Relaxed structures from a DFT study of interstitial Ni at the As core of the 30° Shockley partial in GaAs (F-43m)

They can include metastable forms and reference structures, such as a clean host or a free molecule. Learned potentials proposed many of the starting structures, and made any amorphous part.

The defect in the dipole's cell (As288Ga288Ni, charge -1, net moment 1 μB), relaxed in r2SCAN:
577
Lattice="21.4436 -19.6645 0.9696 20.3312 19.6645 -0.8532 0 0 16.0337" pbc="T T T"
As 12.502 9.414 -0.361
Ga 28.729 10.25 -0.296
As 17.199 6.133 -0.187
As 24.158 6.128 -0.157
Ga 19.519 6.943 -0.155
Ga 26.464 6.948 -0.211
As 19.495 9.398 -0.168
As 26.434 9.401 -0.216
Ga 14.834 10.22 -0.236
Ga 21.812 10.214 -0.163
As 14.858 12.68 -0.208
Ga 24.129 13.493 -0.161
Ga 17.258 3.679 -0.122
Ga 24.223 3.675 -0.103
As 21.816 12.669 -0.128
Ga 17.189 13.49 -0.135
As 24.161 15.948 -0.083
Ga 15.123 0.412 0.037
As 17.25 15.944 -0.048
Ga 19.581 16.777 -0.021
As 12.839 -0.429 0.097
Ga 8.96 -0.19 0.149
Ga 26.863 -2.859 0.233
Ga 12.948 -2.88 0.259
Ga 10.695 -6.174 0.434
As 10.668 -3.732 0.4
As 31.643 -3.587 0.391
Ga 31.624 -6.069 0.492
As 8.389 -6.976 0.584
Ga 6.12 -2.827 0.701
As 6.266 -0.347 0.77
Ga 33.999 -2.807 0.858
Ga 3.973 0.439 0.947
As 41.21 -0.425 1.106
Ga 38.927 0.412 1.163
As 4.248 2.888 1.212
As 34.16 -0.365 1.276
Ga 6.622 3.687 1.279
As 6.648 6.146 1.385
Ga 34.491 3.749 1.501
As 34.531 6.191 1.528
Ga 8.992 6.928 1.556
Ga 11.332 10.255 1.616
As 11.425 2.825 1.695
As 32.191 2.998 1.669
As 13.694 6.134 1.723
Ga 29.912 7.008 1.663
As 29.893 9.449 1.682
Ga 13.744 3.677 1.8
Ga 27.683 3.684 1.844
As 27.627 6.141 1.783
Ga 16.021 6.947 1.803
Ga 22.996 6.939 1.848
As 16.005 9.404 1.782
As 22.966 9.392 1.838
Ga 18.33 10.216 1.834
Ga 25.275 10.209 1.798
As 25.263 12.66 1.831
As 30.043 -0.409 1.948
As 18.435 2.858 1.904
As 25.387 2.858 1.904
Ga 20.748 3.671 1.914
As 20.684 6.124 1.857
As 18.344 12.672 1.87
Ga 20.666 13.492 1.887
Ga 23.035 16.782 1.948
As 23.225 -0.421 2.041
Ga 18.561 0.407 2.048
Ga 25.524 0.404 2.003
As 20.716 15.947 1.973
As 16.257 -0.412 2.079
Ga 11.77 0.425 2.13
As 18.732 -16.789 2.207
Ga 21.048 -15.962 2.177
As 21.047 -3.687 2.182
Ga 16.396 -2.863 2.196
Ga 23.359 -2.873 2.186
As 21.113 -13.505 2.252
Ga 16.503 -12.668 2.306
Ga 23.436 -12.69 2.264
As 16.507 -10.218 2.325
As 23.456 -10.232 2.289
Ga 18.817 -9.406 2.285
Ga 25.782 -9.422 2.335
As 18.794 -6.953 2.263
As 25.773 -6.963 2.305
Ga 14.15 -6.142 2.329
Ga 21.106 -6.14 2.252
As 14.098 -3.69 2.271
As 28.054 -3.681 2.28
Ga 30.374 -2.822 2.316
Ga 11.87 -9.403 2.437
As 11.843 -6.95 2.445
Ga 28.097 -6.138 2.376
As 9.542 -0.543 2.409
Ga 32.168 0.657 2.371
As 30.456 -10.258 2.486
As 32.795 -6.933 2.534
Ga 9.532 -3 2.457
Ga 7.23 -6.179 2.608
As 7.225 -3.733 2.667
Ga 35.136 -6.148 2.754
As 35.189 -3.691 2.841
Ga 37.545 -2.89 2.935
Ga 7.318 0.446 2.923
As 2.861 -0.417 2.961
Ga 0.568 0.417 3.025
As 37.783 -0.437 3.147
Ga 35.503 0.366 3.242
As 7.764 2.854 3.321
As 35.618 2.855 3.454
Ga 33.38 7.003 3.545
Ga 10.155 3.578 3.627
As 10.161 6.069 3.601
As 12.496 9.405 3.649
Ga 31.086 3.853 3.682
As 31.053 6.268 3.67
Ga 12.49 6.928 3.7
Ga 28.738 10.233 3.709
As 14.938 2.852 3.844
As 28.845 2.864 3.835
As 17.196 6.127 3.823
As 24.163 6.126 3.849
Ga 26.469 6.952 3.794
As 19.493 9.394 3.84
As 26.435 9.402 3.791
Ga 14.828 10.22 3.774
Ga 21.81 10.211 3.846
As 14.848 12.683 3.803
As 21.922 2.853 3.927
Ga 17.259 3.673 3.891
Ga 24.223 3.672 3.903
Ga 19.516 6.94 3.855
As 21.815 12.666 3.882
Ga 17.181 13.49 3.878
Ga 24.128 13.487 3.855
As 24.165 15.943 3.932
As 19.763 -0.417 4.045
As 26.633 -0.423 4.05
Ga 22.06 0.401 4.031
Ga 28.916 0.382 3.973
As 17.235 15.945 3.971
Ga 19.565 16.777 3.991
Ga 15.102 0.408 4.09
As 22.191 -16.785 4.175
Ga 17.581 -15.965 4.228
Ga 24.525 -15.958 4.186
As 17.575 -3.688 4.196
As 24.537 -3.696 4.214
Ga 19.878 -2.869 4.172
Ga 26.852 -2.868 4.248
As 12.799 -0.432 4.208
As 17.645 -13.506 4.293
As 24.592 -13.5 4.274
Ga 19.957 -12.687 4.262
Ga 26.925 -12.688 4.345
As 19.972 -10.23 4.286
Ga 15.351 -9.407 4.336
Ga 22.289 -9.415 4.289
As 15.327 -6.959 4.317
As 22.272 -6.96 4.265
Ga 24.593 -6.15 4.293
Ga 17.632 -6.14 4.265
Ga 12.949 -2.885 4.285
As 13.046 -10.223 4.409
As 26.955 -10.225 4.359
As 29.3 -6.935 4.408
As 31.658 -3.583 4.396
Ga 29.289 -9.409 4.462
Ga 10.686 -6.158 4.48
Ga 31.63 -6.067 4.498
As 10.655 -3.696 4.503
As 8.387 -6.985 4.592
Ga 6.147 -2.905 4.734
Ga 34.037 -2.844 4.85
As 6.298 -0.443 4.941
Ga 32.252 0.654 4.854
Ga 4.014 0.422 4.99
As 41.159 -0.422 5.122
Ga 38.87 0.414 5.197
As 4.235 2.879 5.224
As 34.372 -0.43 5.271
Ga 6.585 3.693 5.31
As 6.642 6.15 5.395
Ga 34.512 3.755 5.475
As 34.538 6.195 5.526
As 32.229 2.979 5.631
Ga 8.988 6.927 5.567
Ga 11.329 10.255 5.625
As 11.386 2.78 5.719
As 13.679 6.109 5.733
Ga 29.906 7.008 5.702
As 29.894 9.443 5.703
Ga 13.725 3.643 5.812
Ga 27.674 3.685 5.822
As 27.621 6.14 5.792
Ga 16.01 6.933 5.811
As 15.998 9.393 5.788
As 22.964 9.388 5.846
Ga 18.325 10.206 5.842
Ga 25.273 10.2 5.808
As 25.26 12.647 5.845
As 30.242 -0.35 5.944
As 18.448 2.857 5.911
As 25.38 2.855 5.913
Ga 20.757 3.672 5.922
As 20.688 6.124 5.864
Ga 22.999 6.936 5.853
As 18.34 12.662 5.876
Ga 20.66 13.485 5.895
Ga 18.616 0.408 6.037
Ga 25.488 0.401 6.038
As 20.707 15.94 5.975
Ga 23.023 16.777 5.957
As 16.334 -0.425 6.059
As 23.201 -0.426 6.061
As 18.718 -16.786 6.22
Ga 21.037 -15.959 6.19
As 21.046 -3.69 6.191
Ga 16.422 -2.878 6.197
Ga 23.356 -2.877 6.197
As 21.107 -13.502 6.262
Ga 16.509 -12.667 6.31
Ga 23.43 -12.683 6.278
As 16.509 -10.218 6.332
As 23.455 -10.225 6.3
Ga 18.818 -9.407 6.294
As 18.794 -6.955 6.272
As 25.779 -6.952 6.316
Ga 14.171 -6.166 6.33
Ga 21.105 -6.143 6.261
As 14.132 -3.716 6.266
As 28.077 -3.66 6.286
Ga 30.401 -2.783 6.315
Ga 11.626 0.374 6.255
Ga 11.885 -9.454 6.429
Ga 25.782 -9.412 6.352
As 11.879 -7.019 6.423
Ga 28.107 -6.123 6.384
As 30.452 -10.26 6.494
As 32.79 -6.933 6.544
Ga 7.233 -6.213 6.626
Ga 9.525 -3.008 6.607
As 7.226 -3.776 6.713
Ga 35.129 -6.147 6.773
As 35.172 -3.688 6.874
Ga 37.522 -2.877 6.953
As 2.823 -0.422 6.952
Ga 0.549 0.421 7.012
Ga 7.341 0.432 7.005
As 37.697 -0.416 7.193
As 9.517 -0.621 7.257
Ga 35.405 0.448 7.327
As 7.755 2.851 7.326
As 35.598 2.907 7.475
Ga 10.151 3.592 7.644
As 10.157 6.076 7.611
Ga 33.38 6.981 7.555
Ga 31.086 3.729 7.67
As 31.073 6.181 7.67
Ga 12.489 6.928 7.709
As 12.494 9.403 7.655
Ga 28.729 10.223 7.721
As 14.955 2.849 7.847
As 28.815 2.885 7.834
As 17.2 6.131 7.83
Ga 26.463 6.938 7.805
As 19.491 9.394 7.849
As 26.431 9.388 7.801
Ga 14.828 10.213 7.781
As 14.852 12.674 7.808
Ga 28.999 0.44 7.908
As 21.924 2.851 7.939
Ga 17.267 3.679 7.893
Ga 24.225 3.672 7.913
As 24.158 6.123 7.859
Ga 19.519 6.941 7.861
Ga 21.807 10.207 7.855
As 21.806 12.66 7.891
Ga 17.182 13.485 7.881
Ga 24.117 13.477 7.864
As 24.136 15.928 7.941
As 26.7 -0.411 8.028
As 17.239 15.94 7.967
Ga 19.567 16.775 7.996
As 12.975 -0.465 8.132
As 19.759 -0.419 8.066
Ga 15.221 0.409 8.053
Ga 22.05 0.399 8.052
As 22.186 -16.784 8.183
Ga 17.579 -15.957 8.245
Ga 24.519 -15.958 8.204
As 17.581 -3.694 8.209
As 24.543 -3.689 8.223
Ga 19.881 -2.871 8.183
As 17.641 -13.499 8.305
As 24.588 -13.502 8.283
Ga 19.954 -12.683 8.275
As 19.972 -10.226 8.297
Ga 15.347 -9.419 8.347
Ga 22.29 -9.412 8.302
As 15.328 -6.97 8.331
As 22.275 -6.956 8.276
Ga 17.632 -6.146 8.276
Ga 24.596 -6.145 8.304
Ga 12.993 -2.926 8.281
Ga 26.862 -2.859 8.25
Ga 26.925 -12.699 8.365
As 13.042 -10.241 8.426
As 26.954 -10.234 8.371
As 29.296 -6.938 8.419
As 31.642 -3.585 8.408
Ga 29.287 -9.414 8.473
Ga 10.736 -6.312 8.463
Ga 31.623 -6.068 8.51
As 10.762 -3.905 8.464
As 8.398 -7.011 8.603
Ga 6.103 -2.903 8.74
Ga 33.998 -2.805 8.874
As 6.138 -0.438 8.922
Ga 3.898 0.431 9.003
As 41.182 -0.426 9.12
Ga 38.907 0.414 9.177
As 4.223 2.875 9.239
As 34.161 -0.363 9.292
Ga 6.595 3.657 9.342
As 6.643 6.123 9.412
Ga 34.49 3.749 9.521
As 34.529 6.191 9.55
Ga 8.986 6.92 9.584
Ga 11.328 10.251 9.633
As 11.433 2.799 9.704
As 32.19 2.998 9.687
As 13.692 6.126 9.737
Ga 29.911 6.996 9.682
As 29.897 9.433 9.702
As 9.576 -0.632 9.808
Ga 13.748 3.666 9.812
As 27.625 6.134 9.802
Ga 16.019 6.943 9.819
As 16.001 9.4 9.798
Ga 25.276 10.205 9.814
As 25.268 12.652 9.847
As 18.447 2.858 9.919
As 25.386 2.855 9.923
Ga 20.755 3.673 9.93
Ga 27.682 3.679 9.862
As 20.688 6.125 9.873
Ga 22.998 6.938 9.864
As 22.966 9.39 9.854
Ga 18.326 10.211 9.851
As 18.336 12.667 9.887
Ga 20.655 13.485 9.905
As 30.042 -0.408 9.967
Ga 25.523 0.402 10.024
As 20.696 15.938 9.988
Ga 23.009 16.773 9.968
As 16.334 -0.422 10.085
As 23.225 -0.421 10.064
Ga 11.775 0.379 10.069
Ga 18.613 0.409 10.062
As 18.724 -16.787 10.227
Ga 21.04 -15.958 10.202
As 21.049 -3.687 10.203
Ga 16.429 -2.875 10.21
Ga 23.36 -2.872 10.206
As 21.108 -13.502 10.272
Ga 16.502 -12.669 10.326
Ga 23.432 -12.689 10.292
As 16.506 -10.219 10.346
As 23.453 -10.231 10.311
Ga 18.815 -9.407 10.305
As 18.794 -6.954 10.285
As 25.771 -6.965 10.328
Ga 14.173 -6.17 10.344
Ga 21.106 -6.14 10.272
As 14.144 -3.72 10.286
As 28.052 -3.681 10.299
Ga 30.372 -2.821 10.334
Ga 25.781 -9.426 10.366
Ga 28.095 -6.138 10.396
Ga 9.57 -3.027 10.403
Ga 32.169 0.657 10.389
As 30.451 -10.265 10.504
Ga 11.89 -9.467 10.458
As 11.888 -7.037 10.465
As 32.792 -6.936 10.55
Ga 7.242 -6.198 10.623
As 7.255 -3.762 10.685
Ga 35.133 -6.15 10.771
As 35.186 -3.692 10.857
Ga 7.457 0.341 10.872
Ga 37.541 -2.89 10.953
As 2.783 -0.431 10.984
Ga 0.517 0.42 11.046
As 37.779 -0.437 11.168
Ga 35.501 0.366 11.263
As 7.812 2.775 11.322
As 35.615 2.856 11.476
Ga 10.182 3.568 11.645
As 10.168 6.061 11.614
Ga 33.381 6.998 11.576
Ga 31.086 3.852 11.702
As 31.053 6.266 11.692
Ga 12.492 6.928 11.714
As 12.496 9.404 11.664
Ga 28.739 10.229 11.727
As 17.2 6.13 11.838
Ga 26.468 6.951 11.811
As 26.436 9.4 11.808
Ga 14.827 10.22 11.79
As 14.846 12.683 11.82
As 14.948 2.857 11.855
As 21.921 2.854 11.947
As 28.844 2.863 11.854
Ga 17.263 3.677 11.902
Ga 24.223 3.672 11.921
As 24.163 6.126 11.867
Ga 19.519 6.941 11.87
As 19.493 9.394 11.857
Ga 21.809 10.209 11.862
As 21.811 12.661 11.896
Ga 17.178 13.489 11.896
Ga 24.122 13.483 11.866
As 24.156 15.93 11.936
Ga 15.144 0.41 12.05
Ga 28.915 0.382 11.993
As 17.23 15.944 11.989
Ga 19.559 16.775 12.011
As 12.871 -0.44 12.115
As 19.765 -0.415 12.081
As 26.631 -0.422 12.071
Ga 22.061 0.402 12.058
As 22.185 -16.786 12.196
Ga 17.577 -15.963 12.249
Ga 24.526 -15.967 12.226
As 17.58 -3.687 12.226
As 24.534 -3.694 12.235
Ga 19.881 -2.867 12.196
As 17.641 -13.504 12.314
As 24.591 -13.509 12.297
Ga 19.953 -12.685 12.284
As 19.969 -10.228 12.308
Ga 22.286 -9.414 12.31
As 15.329 -6.959 12.349
As 22.27 -6.959 12.286
Ga 17.633 -6.139 12.289
Ga 24.59 -6.148 12.313
Ga 12.968 -2.893 12.27
Ga 26.851 -2.867 12.268
Ga 26.935 -12.724 12.388
As 26.959 -10.25 12.384
Ga 15.351 -9.407 12.362
As 29.299 -6.94 12.425
As 10.699 -3.765 12.426
As 31.657 -3.586 12.413
As 13.049 -10.23 12.453
Ga 29.287 -9.416 12.482
Ga 10.707 -6.205 12.452
Ga 31.628 -6.07 12.516
As 8.396 -6.993 12.609
Ga 6.127 -2.891 12.715
Ga 34.037 -2.846 12.869
As 6.312 -0.462 12.914
Ga 32.253 0.653 12.874
Ga 4.037 0.387 12.953
As 41.147 -0.425 13.154
Ga 38.863 0.413 13.223
As 4.257 2.844 13.237
As 34.372 -0.432 13.291
Ga 6.646 3.563 13.362
As 6.665 6.068 13.421
Ga 34.511 3.755 13.499
As 34.537 6.196 13.557
Ga 8.991 6.911 13.584
Ga 11.328 10.251 13.641
As 11.425 2.806 13.727
As 32.228 2.978 13.651
As 13.694 6.13 13.745
Ga 29.907 7.015 13.722
As 29.893 9.452 13.725
As 9.421 -0.522 13.828
Ga 13.735 3.67 13.82
Ga 27.674 3.688 13.84
As 27.622 6.144 13.81
Ga 16.02 6.945 13.825
As 16.005 9.402 13.804
Ga 25.277 10.211 13.823
As 18.442 2.86 13.929
As 25.379 2.857 13.932
Ga 20.752 3.672 13.94
As 20.688 6.126 13.881
Ga 22.999 6.94 13.87
As 22.968 9.393 13.862
Ga 18.33 10.212 13.858
As 18.345 12.667 13.893
As 25.27 12.66 13.854
Ga 20.665 13.488 13.91
As 30.243 -0.351 13.961
As 20.715 15.942 13.99
Ga 23.032 16.779 13.968
As 16.291 -0.413 14.083
As 23.198 -0.423 14.088
Ga 11.663 0.366 14.083
Ga 18.586 0.41 14.063
Ga 25.486 0.403 14.06
As 18.716 -16.788 14.238
Ga 21.036 -15.961 14.21
As 21.043 -3.687 14.216
Ga 16.406 -2.865 14.217
Ga 23.354 -2.874 14.218
As 21.107 -13.504 14.28
Ga 16.507 -12.664 14.332
Ga 23.43 -12.686 14.297
As 23.456 -10.227 14.317
Ga 18.816 -9.404 14.316
As 18.791 -6.951 14.297
As 25.78 -6.955 14.331
Ga 21.103 -6.14 14.283
As 14.112 -3.693 14.289
As 28.077 -3.662 14.303
Ga 30.401 -2.785 14.333
As 16.507 -10.215 14.358
Ga 25.784 -9.416 14.366
Ga 14.158 -6.145 14.351
Ga 28.107 -6.125 14.401
Ga 9.522 -2.914 14.415
As 30.453 -10.271 14.509
Ga 11.877 -9.422 14.462
As 11.86 -6.979 14.456
As 32.79 -6.936 14.561
Ga 7.238 -6.172 14.633
As 7.236 -3.735 14.7
Ga 35.129 -6.148 14.791
Ni 7.335 0.487 14.813
As 35.173 -3.689 14.893
Ga 37.524 -2.878 14.973
As 2.856 -0.422 14.95
Ga 0.577 0.416 15.026
As 37.7 -0.419 15.22
Ga 35.408 0.445 15.349
As 7.826 2.729 15.409
As 35.601 2.903 15.494
Ga 10.143 3.607 15.641
As 10.178 6.088 15.625
Ga 33.375 6.999 15.579
Ga 31.087 3.734 15.687
As 31.072 6.186 15.688
Ga 12.501 6.941 15.722
Ga 29.001 0.442 15.925
As 14.941 2.859 15.863
As 28.816 2.887 15.851
As 26.702 -0.41 16.045
As 21.919 2.853 15.957
As 19.732 -0.415 16.092
Ga 22.031 0.401 16.074
As 22.198 -16.787 16.194
Ga 24.537 -15.969 16.206
As 17.562 -3.682 16.232
As 24.545 -3.688 16.238
Ga 19.867 -2.867 16.204
Ga 17.581 -15.959 16.262
As 17.643 -13.501 16.323
As 24.597 -13.509 16.293
Ga 19.956 -12.684 16.292
As 19.974 -10.227 16.314
Ga 22.291 -9.412 16.316
As 22.276 -6.956 16.292
Ga 17.621 -6.136 16.297
Ga 24.597 -6.144 16.317
Ga 26.937 -12.711 16.361
As 26.958 -10.242 16.378
Ga 15.341 -9.404 16.368
As 15.314 -6.952 16.354
As 29.297 -6.941 16.434
As 13.033 -10.216 16.455
Ga 29.289 -9.417 16.485
